Relaxed structures: monolayer ZrSe3 on W(110)

The learned potential PET-MAD placed the sheet on the contact. DFT then relaxed the sheet and the contact's outer planes.

The sheet on a slab of the contact (Se12W24Zr4), relaxed in r2SCAN+rVV10:
40
Lattice="0 5.4483 0 -7.5221 0 0 0 0 29.1295" pbc="T T F"
W -3.761 0 6.991
W -1.254 0.908 6.991
W -6.268 1.816 6.991
W -3.761 2.724 6.991
W -1.254 3.632 6.991
W -6.268 4.54 6.991
W 0 0 9.194
W -5.015 0.908 9.194
W -2.507 1.816 9.194
W 0 2.724 9.194
W -5.015 3.632 9.194
W -2.507 4.54 9.194
W -3.761 0 11.462
W -1.254 0.908 11.462
W -6.268 1.816 11.462
W -3.761 2.724 11.462
W -1.254 3.632 11.462
W -6.268 4.54 11.462
W -5.022 3.642 13.633
W -7.515 5.439 13.633
W -5.027 0.922 13.662
W -7.509 2.711 13.662
W -2.507 4.54 13.731
W -2.507 1.816 13.754
Se -6.301 0.405 15.978
Se -2.416 0.467 16.033
Se -6.233 3.228 15.978
Se -2.597 3.165 16.035
Zr -4.442 1.731 17.525
Zr -0.57 1.901 17.525
Se -4.407 4.516 18.533
Se -0.605 4.564 18.533
Se -6.267 1.816 19.535
Se -2.506 1.816 19.471
Zr -6.267 4.54 20.539
Zr -2.506 4.54 20.505
Se -4.376 0.289 22.115
Se -0.636 0.279 22.128
Se -0.636 3.342 22.114
Se -4.376 3.352 22.128

The sheet on a slab of the contact (Se12W30Zr4), relaxed in r2SCAN+rVV10:
46
Lattice="0 5.4483 0 -7.5221 0 0 0 0 31.4043" pbc="T T F"
W 0 0 6.999
W -5.015 0.908 6.999
W -2.507 1.816 6.999
W 0 2.724 6.999
W -5.015 3.632 6.999
W -2.507 4.54 6.999
W -3.761 0 9.201
W -1.254 0.908 9.201
W -6.268 1.816 9.201
W -3.761 2.724 9.201
W -1.254 3.632 9.201
W -6.268 4.54 9.201
W 0 0 11.469
W -5.015 0.908 11.469
W -2.507 1.816 11.469
W 0 2.724 11.469
W -5.015 3.632 11.469
W -2.507 4.54 11.469
W -3.761 0 13.73
W -1.254 0.908 13.73
W -6.268 1.816 13.73
W -3.761 2.724 13.73
W -1.254 3.632 13.73
W -6.268 4.54 13.73
W -5.022 0.912 15.909
W -7.515 2.72 15.909
W -5.029 3.641 15.936
W -7.508 5.439 15.936
W -2.507 1.816 16.007
W -2.508 4.54 16.032
Se -6.241 0.503 18.248
Se -6.296 3.128 18.248
Se -2.682 0.442 18.278
Se -2.332 3.188 18.278
Zr -4.426 4.428 19.792
Zr -0.588 4.652 19.792
Se -4.399 1.785 20.797
Se -0.616 1.847 20.797
Se -2.507 4.54 21.742
Se -6.268 4.54 21.786
Zr -6.268 1.816 22.798
Zr -2.507 1.816 22.778
Se -4.382 0.626 24.391
Se -0.634 0.618 24.379
Se -4.38 3.016 24.378
Se -0.632 3.007 24.39
